Relaxed point defects in Pt9Mg12Zn4 (F-43m)

Each is one defect in a periodic cell, named by the atoms that it adds and removes. Nearby atoms may have rearranged, and its site needn't be the most stable one. Unless it was free, the lattice is the bulk crystal's, which may come from another functional.

One Pt vacancy (Mg48Pt35Zn16), relaxed in r2SCAN:
99
Lattice="0 11.8987 0 -11.8987 0 0 0 0 11.8987" pbc="T T T"
Mg -9.468 0 0
Mg -2.431 0 0
Mg 0 2.431 0
Mg -5.949 3.395 0
Mg -8.503 5.949 0
Pt -5.949 5.949 0
Mg -3.395 5.949 0
Mg -5.949 8.503 0
Mg 0 9.468 0
Mg -2.963 2.963 0.548
Mg -8.936 8.936 0.548
Pt -4.829 1.11 1.11
Pt -1.11 4.829 1.11
Pt -10.789 7.07 1.11
Pt -7.07 10.789 1.11
Zn -7.446 1.481 1.481
Zn -10.418 4.453 1.481
Zn -1.481 7.446 1.481
Zn -4.453 10.418 1.481
Pt -10.046 1.853 1.853
Pt -7.847 4.052 1.898
Pt -4.052 7.847 1.898
Pt -1.853 10.046 1.853
Mg 0 0 2.431
Mg -5.949 5.949 2.551
Mg -2.963 0.548 2.963
Mg -5.404 2.971 2.971
Mg -0.548 2.963 2.963
Mg -2.971 5.404 2.971
Mg -8.928 6.495 2.971
Mg -11.35 8.936 2.963
Mg -6.495 8.928 2.971
Mg -8.936 11.35 2.963
Mg -5.949 0 3.395
Mg 0 5.949 3.395
Pt -7.847 1.898 4.052
Pt -10.001 4.052 4.052
Pt -1.898 7.847 4.052
Pt -4.052 10.001 4.052
Zn -10.418 1.481 4.453
Zn -7.433 4.466 4.466
Zn -4.466 7.433 4.466
Zn -1.481 10.418 4.453
Pt -1.11 1.11 4.829
Pt -4.831 4.831 4.831
Pt -7.068 7.068 4.831
Pt -10.789 10.789 4.829
Mg -2.971 2.971 5.404
Mg -8.928 8.928 5.404
Mg -8.503 0 5.949
Pt -5.949 0 5.949
Mg -3.395 0 5.949
Mg -5.949 2.551 5.949
Mg 0 3.395 5.949
Mg -9.348 5.949 5.949
Mg -2.551 5.949 5.949
Pt 0 5.949 5.949
Mg 0 8.503 5.949
Mg -5.949 9.348 5.949
Mg -8.928 2.971 6.495
Mg -2.971 8.928 6.495
Pt -10.789 1.11 7.07
Pt -7.068 4.831 7.068
Pt -4.831 7.068 7.068
Pt -1.11 10.789 7.07
Zn -1.481 1.481 7.446
Zn -4.466 4.466 7.433
Zn -7.433 7.433 7.433
Zn -10.418 10.418 7.446
Pt -4.052 1.898 7.847
Pt -1.898 4.052 7.847
Pt -10.001 7.847 7.847
Pt -7.847 10.001 7.847
Mg -5.949 0 8.503
Mg 0 5.949 8.503
Mg -8.936 0.548 8.936
Mg -11.35 2.963 8.936
Mg -6.495 2.971 8.928
Mg -8.928 5.404 8.928
Mg -2.971 6.495 8.928
Mg -5.404 8.928 8.928
Mg -0.548 8.936 8.936
Mg -2.963 11.35 8.936
Mg -5.949 5.949 9.348
Mg 0 0 9.468
Pt -1.853 1.853 10.046
Pt -4.052 4.052 10.001
Pt -7.847 7.847 10.001
Pt -10.046 10.046 10.046
Zn -4.453 1.481 10.418
Zn -1.481 4.453 10.418
Zn -10.418 7.446 10.418
Zn -7.446 10.418 10.418
Pt -7.07 1.11 10.789
Pt -10.789 4.829 10.789
Pt -1.11 7.07 10.789
Pt -4.829 10.789 10.789
Mg -8.936 2.963 11.35
Mg -2.963 8.936 11.35
